Relaxed surfaces of Hf3NiC (Cmcm)

Miller indices refer to the conventional cell with roughly a = 3.3 Å, b = 11.2 Å, c = 8.8 Å. A slab's termination, or an adsorbate's site, needn't be the most stable one. Unless it was free, the lattice is the bulk crystal's, which may come from another functional.

A (130) slab (8 C, 24 Hf and 8 Ni atoms), relaxed in r2SCAN:
40
Lattice="7.4311 0 0 0 8.7708 0 0 0 23.6001" pbc="T T F"
Ni 2.082 6.578 7.723
Hf 4.699 6.578 7.744
Hf 7.4 4.925 7.948
Hf 7.4 8.231 7.948
C 5.278 0.009 8.105
C 5.278 4.376 8.105
Hf 3.083 0.501 8.431
Hf 3.083 3.885 8.431
Ni 0.995 2.193 8.72
Hf 5.814 2.193 8.669
Ni 7.361 6.578 9.836
Hf 2.592 6.578 10.121
Hf 5.296 4.97 10.357
Hf 5.296 8.186 10.357
C 3.117 0.026 10.58
C 3.117 4.359 10.58
Hf 0.915 0.546 10.805
Hf 0.915 3.839 10.805
Hf 3.682 2.193 11.076
Ni 6.308 2.193 11.162
Ni 5.114 6.578 12.438
Hf 0.31 6.578 12.524
Hf 3.076 4.932 12.795
Hf 3.076 8.224 12.795
C 0.874 4.411 13.02
C 0.874 8.745 13.02
Hf 6.126 0.584 13.243
Hf 6.126 3.801 13.243
Hf 1.399 2.193 13.479
Ni 4.061 2.193 13.764
Ni 2.996 6.578 14.88
Hf 5.608 6.578 14.931
Hf 0.908 4.886 15.169
Hf 0.908 8.27 15.169
C 6.144 4.394 15.496
C 6.144 8.762 15.496
Hf 4.022 0.54 15.652
Hf 4.022 3.846 15.652
Ni 1.909 2.193 15.877
Hf 6.724 2.193 15.856

A (130) slab with H added as an adsorbate (8 C, 1 H, 24 Hf and 8 Ni atoms), relaxed in r2SCAN with the first 20 atoms held:
41
Lattice="7.4311 0 0 0 8.7708 0 0 0 23.6001" pbc="T T F"
Ni 2.082 6.578 6.473
Hf 4.699 6.578 6.494
Hf 7.4 4.925 6.698
Hf 7.4 8.231 6.698
C 5.278 0.009 6.855
C 5.278 4.376 6.855
Hf 3.083 0.501 7.181
Hf 3.083 3.885 7.181
Hf 5.814 2.193 7.419
Ni 0.995 2.193 7.47
Ni 7.361 6.578 8.586
Hf 2.592 6.578 8.871
Hf 5.296 4.97 9.107
Hf 5.296 8.186 9.107
C 3.117 0.026 9.33
C 3.117 4.359 9.33
Hf 0.915 0.546 9.555
Hf 0.915 3.839 9.555
Hf 3.682 2.193 9.826
Ni 6.308 2.193 9.912
Ni 5.127 6.578 11.188
Hf 0.313 6.578 11.278
Hf 3.078 4.933 11.553
Hf 3.078 8.223 11.553
C 0.875 4.413 11.769
C 0.875 8.743 11.769
Hf 6.13 0.58 12.006
Hf 6.13 3.806 12.006
Hf 1.405 2.193 12.205
Ni 4.059 2.193 12.51
Ni 3 6.578 13.634
Hf 5.585 6.578 13.686
Hf 0.918 4.878 13.922
Hf 0.918 8.278 13.922
C 6.154 4.395 14.244
C 6.154 8.761 14.244
Hf 4.03 0.565 14.417
Hf 4.03 3.82 14.417
Ni 1.91 2.193 14.591
Hf 6.735 2.193 14.624
H 4.85 2.193 15.524

A (130) slab with H added as an adsorbate (8 C, 1 H, 24 Hf and 8 Ni atoms), relaxed in r2SCAN with the first 20 atoms held:
41
Lattice="7.4311 0 0 0 8.7708 0 0 0 23.6001" pbc="T T F"
Ni 2.082 6.578 6.473
Hf 4.699 6.578 6.494
Hf 7.4 4.925 6.698
Hf 7.4 8.231 6.698
C 5.278 0.009 6.855
C 5.278 4.376 6.855
Hf 3.083 0.501 7.181
Hf 3.083 3.885 7.181
Hf 5.814 2.193 7.419
Ni 0.995 2.193 7.47
Ni 7.361 6.578 8.586
Hf 2.592 6.578 8.871
Hf 5.296 4.97 9.107
Hf 5.296 8.186 9.107
C 3.117 0.026 9.33
C 3.117 4.359 9.33
Hf 0.915 0.546 9.555
Hf 0.915 3.839 9.555
Hf 3.682 2.193 9.826
Ni 6.308 2.193 9.912
Ni 5.116 6.578 11.196
Hf 0.31 6.578 11.272
Hf 3.074 4.931 11.553
Hf 3.074 8.225 11.553
C 0.877 4.409 11.771
C 0.877 8.747 11.771
Hf 6.126 0.582 11.988
Hf 6.126 3.804 11.988
Hf 1.39 2.193 12.227
Ni 4.072 2.192 12.518
Ni 3 6.578 13.626
Hf 5.602 6.578 13.683
Hf 0.911 4.89 13.912
Hf 0.911 8.266 13.912
C 6.144 4.403 14.237
C 6.145 8.754 14.237
Hf 4.039 0.583 14.443
Hf 4.038 3.802 14.443
Ni 1.923 2.192 14.647
Hf 6.752 2.193 14.582
H 3.275 2.192 15.655

A (130) slab with H added as an adsorbate (8 C, 1 H, 24 Hf and 8 Ni atoms), relaxed in r2SCAN with the first 20 atoms held:
41
Lattice="7.4311 0 0 0 8.7708 0 0 0 23.6001" pbc="T T F"
Ni 2.082 6.578 6.473
Hf 4.699 6.578 6.494
Hf 7.4 4.925 6.698
Hf 7.4 8.231 6.698
C 5.278 0.009 6.855
C 5.278 4.376 6.855
Hf 3.083 0.501 7.181
Hf 3.083 3.885 7.181
Hf 5.814 2.193 7.419
Ni 0.995 2.193 7.47
Ni 7.361 6.578 8.586
Hf 2.592 6.578 8.871
Hf 5.296 4.97 9.107
Hf 5.296 8.186 9.107
C 3.117 0.026 9.33
C 3.117 4.359 9.33
Hf 0.915 0.546 9.555
Hf 0.915 3.839 9.555
Hf 3.682 2.193 9.826
Ni 6.308 2.193 9.912
Ni 5.116 6.578 11.221
Hf 0.314 6.578 11.252
Hf 3.08 4.941 11.535
Hf 3.08 8.216 11.535
C 0.889 4.41 11.773
C 0.889 8.746 11.773
Hf 6.141 0.562 12.002
Hf 6.141 3.823 12.002
Hf 1.415 2.193 12.239
Ni 4.077 2.192 12.487
Ni 3.065 6.578 13.581
Hf 5.69 6.578 13.767
Hf 0.908 4.937 13.934
Hf 0.907 8.22 13.934
C 6.144 0.019 14.246
C 6.144 4.366 14.246
Hf 4.024 0.538 14.38
Hf 4.024 3.846 14.38
Hf 6.737 2.193 14.59
Ni 1.905 2.192 14.65
H 0.087 6.578 14.818
